Relaxed structures: P-3m1 HfS2(0001) on Pm-3m TlCl(110)

11 cells of HfS2(0001) on 6 of TlCl(110), with [5-4-10] along [1-12]; the film is strained by +1.9% and −4.4% in the plane and +1.2% along its normal. The learned potential PET-MAD placed the film on the substrate, for up to three pairs of terminations. DFT then relaxed up to 6 Å on each side of the interface, with the rest of the substrate held and the rest of the film rigid, and the same atoms of each slab alone.

The interface (42 Cl, 44 Hf, 88 S and 42 Tl atoms), relaxed in r2SCAN+rVV10:
216
Lattice="7.5924 5.3686 0 -7.5924 10.7372 0 0 0 53.76" pbc="T T F"
Tl -0.011 5.367 6.834
Tl 3.785 5.367 6.834
Tl 7.582 5.367 6.834
Tl -3.807 10.735 6.834
Tl -0.011 10.735 6.834
Tl 3.785 10.735 6.834
Cl 1.888 2.689 6.902
Cl -1.908 8.058 6.902
Cl 1.888 8.058 6.902
Cl 5.684 8.058 6.902
Cl -1.908 13.426 6.902
Cl 1.888 13.426 6.902
Tl 0.003 2.684 9.517
Cl -1.9 5.369 9.461
Cl 1.896 5.369 9.461
Cl 5.692 5.369 9.461
Tl -3.793 8.053 9.517
Tl 0.003 8.053 9.517
Tl 3.8 8.053 9.517
Cl -5.697 10.738 9.461
Cl -1.9 10.738 9.461
Cl 1.896 10.738 9.461
Tl -3.793 13.421 9.517
Tl 0.003 13.421 9.517
Tl 0 0 12.268
Cl -1.898 2.684 12.268
Cl 1.898 2.684 12.268
Tl -3.796 5.369 12.268
Tl 0 5.369 12.268
Tl 3.796 5.369 12.268
Cl -5.694 8.053 12.268
Cl -1.898 8.053 12.268
Cl 1.898 8.053 12.268
Tl -3.796 10.737 12.268
Tl 0 10.737 12.268
Cl -1.898 13.422 12.268
Tl 0 2.684 14.952
Tl 3.796 2.684 14.952
Cl -1.898 5.369 14.952
Cl 1.898 5.369 14.952
Cl 5.694 5.369 14.952
Tl -3.796 8.053 14.952
Tl 0 8.053 14.952
Tl 3.796 8.053 14.952
Cl -5.694 10.737 14.952
Cl -1.898 10.737 14.952
Cl 1.898 10.737 14.952
Tl 0 13.422 14.952
Tl 0 0 17.636
Cl -1.898 2.684 17.636
Cl 1.898 2.684 17.636
Tl -3.796 5.369 17.636
Tl 0 5.369 17.636
Tl 3.796 5.369 17.636
Cl -5.694 8.053 17.636
Cl -1.898 8.053 17.636
Cl 1.898 8.053 17.636
Tl -3.796 10.737 17.636
Tl 0 10.737 17.636
Cl -1.898 13.422 17.636
Tl 0.018 2.704 20.366
Tl 3.82 2.726 20.373
Cl -1.89 5.359 20.408
Cl 1.915 5.362 20.427
Cl 5.68 5.39 20.407
Tl -3.794 8.035 20.36
Tl 0.014 8.014 20.373
Tl 3.8 8.084 20.383
Cl -5.689 10.746 20.369
Cl -1.874 10.721 20.41
Cl 1.896 10.733 20.438
Tl 0 13.379 20.373
Cl -1.904 7.973 22.948
Tl -3.811 10.774 22.9
Tl -0.001 16.079 22.901
Cl 1.965 2.69 22.967
Cl -1.859 2.752 22.966
Tl 0.036 5.324 23.021
Tl 3.825 5.426 23.01
Cl 1.923 8.024 22.996
Cl -1.899 13.432 22.988
Cl 1.844 13.447 22.951
Tl -3.795 5.407 23.073
Tl -0.021 10.66 23.085
S 0.738 2.944 26.206
S 4.196 3.921 26.202
S -2.009 5.383 26.195
S 1.443 6.354 26.205
S 4.885 7.329 26.211
S -4.765 7.823 26.218
S -1.32 8.81 26.216
S 2.128 9.783 26.198
S -4.074 11.236 26.216
S -0.623 12.211 26.215
S 0.065 15.629 26.212
Hf -0.665 1.472 27.665
Hf 2.78 2.447 27.651
Hf 0.037 4.878 27.673
Hf 3.484 5.861 27.679
Hf -2.73 7.328 27.664
Hf 0.718 8.3 27.655
Hf 4.172 9.271 27.655
Hf -5.483 9.758 27.676
Hf -2.023 10.74 27.689
Hf 1.423 11.721 27.679
Hf -1.357 14.154 27.658
S -1.387 3.412 29.124
S 2.072 4.381 29.13
S 5.527 5.356 29.127
S -4.125 5.842 29.126
S -0.685 6.824 29.12
S 2.757 7.808 29.12
S -3.444 9.266 29.135
S 0.018 10.239 29.136
S -6.209 11.707 29.12
S -2.765 12.689 29.121
S 0.687 13.662 29.126
S 0.647 2.896 32.124
S 4.098 3.872 32.124
S -2.114 5.336 32.124
S 1.337 6.312 32.124
S 4.789 7.288 32.124
S -4.874 7.776 32.124
S -1.423 8.752 32.124
S 2.028 9.728 32.124
S -4.184 11.193 32.124
S -0.733 12.169 32.124
S -0.043 15.585 32.124
Hf -0.761 1.422 33.582
Hf 2.69 2.398 33.582
Hf -0.071 4.839 33.582
Hf 3.38 5.815 33.582
Hf -2.832 7.279 33.582
Hf 0.619 8.255 33.582
Hf 4.07 9.231 33.582
Hf -5.593 9.719 33.582
Hf -2.142 10.695 33.582
Hf 1.309 11.671 33.582
Hf -1.452 14.112 33.582
S 1.279 0.924 35.039
S -1.481 3.365 35.039
S 1.97 4.341 35.039
S 5.421 5.317 35.039
S -0.791 6.781 35.039
S 2.66 7.757 35.039
S -3.552 9.221 35.039
S -0.101 10.197 35.039
S 3.35 11.174 35.039
S -2.862 12.638 35.039
S 0.589 13.614 35.039
S 0.647 2.896 38.081
S 4.098 3.872 38.081
S -2.114 5.336 38.081
S 1.337 6.312 38.081
S 4.789 7.288 38.081
S -4.874 7.776 38.081
S -1.423 8.752 38.081
S 2.028 9.728 38.081
S -4.184 11.193 38.081
S -0.733 12.169 38.081
S -0.043 15.585 38.081
Hf -0.761 1.422 39.539
Hf 2.69 2.398 39.539
Hf -0.071 4.839 39.539
Hf 3.38 5.815 39.539
Hf -2.832 7.279 39.539
Hf 0.619 8.255 39.539
Hf 4.07 9.231 39.539
Hf -5.593 9.719 39.539
Hf -2.142 10.695 39.539
Hf 1.309 11.671 39.539
Hf -1.452 14.112 39.539
S 1.279 0.924 40.996
S -1.481 3.365 40.996
S 1.97 4.341 40.996
S 5.421 5.317 40.996
S -0.791 6.781 40.996
S 2.66 7.757 40.996
S -3.552 9.221 40.996
S -0.101 10.197 40.996
S 3.35 11.174 40.996
S -2.862 12.638 40.996
S 0.589 13.614 40.996
S 0.558 2.857 44.01
S 4.009 3.833 44.01
S -2.203 5.298 44.01
S 1.248 6.274 44.01
S 4.699 7.25 44.01
S -4.964 7.738 44.01
S -1.513 8.714 44.01
S 1.938 9.69 44.01
S -4.274 11.154 44.01
S -0.823 12.13 44.01
S -0.133 15.547 44.01
Hf -0.854 1.379 45.464
Hf 2.597 2.355 45.464
Hf -0.164 4.795 45.464
Hf 3.288 5.771 45.464
Hf -2.924 7.236 45.464
Hf 0.527 8.212 45.464
Hf 3.978 9.188 45.464
Hf -5.685 9.676 45.464
Hf -2.234 10.652 45.464
Hf 1.217 11.628 45.464
Hf -1.544 14.068 45.464
S 1.188 0.887 46.921
S -1.573 3.328 46.921
S 1.878 4.304 46.921
S 5.329 5.28 46.921
S -0.883 6.744 46.921
S 2.569 7.72 46.921
S -3.643 9.184 46.921
S -0.192 10.161 46.921
S 3.259 11.137 46.921
S -2.953 12.601 46.921
S 0.498 13.577 46.921

The strained slab of P-3m1 HfS2(0001) alone (44 Hf and 88 S atoms), relaxed in r2SCAN+rVV10:
132
Lattice="7.5924 5.3686 0 -7.5924 10.7372 0 0 0 34.56" pbc="T T F"
S 0.763 2.951 6.925
S 4.213 3.927 6.925
S -1.998 5.391 6.925
S 1.454 6.367 6.924
S 4.905 7.344 6.924
S -4.758 7.831 6.925
S -1.308 8.808 6.924
S 2.144 9.785 6.924
S -4.068 11.25 6.924
S -0.617 12.225 6.924
S 0.073 15.642 6.924
Hf -0.647 1.473 8.384
Hf 2.804 2.45 8.385
Hf 0.044 4.89 8.382
Hf 3.495 5.866 8.382
Hf -2.716 7.329 8.385
Hf 0.733 8.307 8.38
Hf 4.186 9.28 8.382
Hf -5.478 9.77 8.379
Hf -2.027 10.747 8.38
Hf 1.425 11.723 8.384
Hf -1.337 14.163 8.382
S -1.369 3.419 9.838
S 2.083 4.396 9.838
S 5.533 5.372 9.837
S -4.129 5.858 9.837
S -0.677 6.836 9.836
S 2.773 7.812 9.836
S -3.439 9.277 9.835
S 0.012 10.251 9.835
S -6.199 11.715 9.837
S -2.748 12.692 9.836
S 0.702 13.669 9.835
S 0.646 2.905 12.839
S 4.097 3.881 12.839
S -2.115 5.345 12.839
S 1.336 6.321 12.839
S 4.787 7.298 12.839
S -4.876 7.786 12.839
S -1.425 8.762 12.839
S 2.026 9.738 12.839
S -4.186 11.202 12.839
S -0.735 12.178 12.839
S -0.044 15.595 12.839
Hf -0.763 1.432 14.296
Hf 2.688 2.408 14.296
Hf -0.073 4.848 14.296
Hf 3.379 5.824 14.296
Hf -2.834 7.288 14.296
Hf 0.618 8.264 14.296
Hf 4.069 9.241 14.296
Hf -5.594 9.729 14.296
Hf -2.143 10.705 14.296
Hf 1.308 11.681 14.296
Hf -1.453 14.121 14.296
S 1.278 0.934 15.754
S -1.483 3.374 15.754
S 1.968 4.35 15.754
S 5.419 5.326 15.754
S -0.793 6.79 15.754
S 2.658 7.766 15.754
S -3.554 9.231 15.754
S -0.102 10.207 15.754
S 3.349 11.183 15.754
S -2.863 12.647 15.754
S 0.588 13.623 15.754
S 0.646 2.905 18.796
S 4.097 3.881 18.796
S -2.115 5.345 18.796
S 1.336 6.321 18.796
S 4.787 7.298 18.796
S -4.876 7.786 18.796
S -1.425 8.762 18.796
S 2.026 9.738 18.796
S -4.186 11.202 18.796
S -0.735 12.178 18.796
S -0.044 15.595 18.796
Hf -0.763 1.432 20.253
Hf 2.688 2.408 20.253
Hf -0.073 4.848 20.253
Hf 3.379 5.824 20.253
Hf -2.834 7.288 20.253
Hf 0.618 8.264 20.253
Hf 4.069 9.241 20.253
Hf -5.594 9.729 20.253
Hf -2.143 10.705 20.253
Hf 1.308 11.681 20.253
Hf -1.453 14.121 20.253
S 1.278 0.934 21.71
S -1.483 3.374 21.71
S 1.968 4.35 21.71
S 5.419 5.326 21.71
S -0.793 6.79 21.71
S 2.658 7.766 21.71
S -3.554 9.231 21.71
S -0.102 10.207 21.71
S 3.349 11.183 21.71
S -2.863 12.647 21.71
S 0.588 13.623 21.71
S 0.556 2.867 24.724
S 4.007 3.843 24.724
S -2.205 5.307 24.724
S 1.246 6.283 24.724
S 4.697 7.259 24.724
S -4.966 7.747 24.724
S -1.515 8.723 24.724
S 1.937 9.699 24.724
S -4.275 11.164 24.724
S -0.824 12.14 24.724
S -0.134 15.556 24.724
Hf -0.855 1.388 26.178
Hf 2.596 2.364 26.178
Hf -0.165 4.805 26.178
Hf 3.286 5.781 26.178
Hf -2.926 7.245 26.178
Hf 0.525 8.221 26.178
Hf 3.976 9.197 26.178
Hf -5.687 9.685 26.178
Hf -2.236 10.661 26.178
Hf 1.215 11.637 26.178
Hf -1.545 14.078 26.178
S 1.187 0.897 27.636
S -1.574 3.337 27.636
S 1.877 4.313 27.636
S 5.328 5.289 27.636
S -0.884 6.754 27.636
S 2.567 7.73 27.636
S -3.645 9.194 27.636
S -0.194 10.17 27.636
S 3.257 11.146 27.636
S -2.955 12.61 27.636
S 0.496 13.586 27.636
